Relaxed crystal structures

ZnGa2O4 (Imma), relaxed in r2SCAN:
{"group": "Imma", "cell": {"a": 5.934, "b": 5.811, "c": 8.328}, "sites": [["Zn", "4a", 0, 0, 0], ["Ga", "4d", 0.25, 0.25, 0.75], ["Ga", "4e", 0, 0.25, 0.3847], ["O", "8h", 0, 0.9853, 0.252], ["O", "8i", 0.2451, 0.25, 0.9854]]}
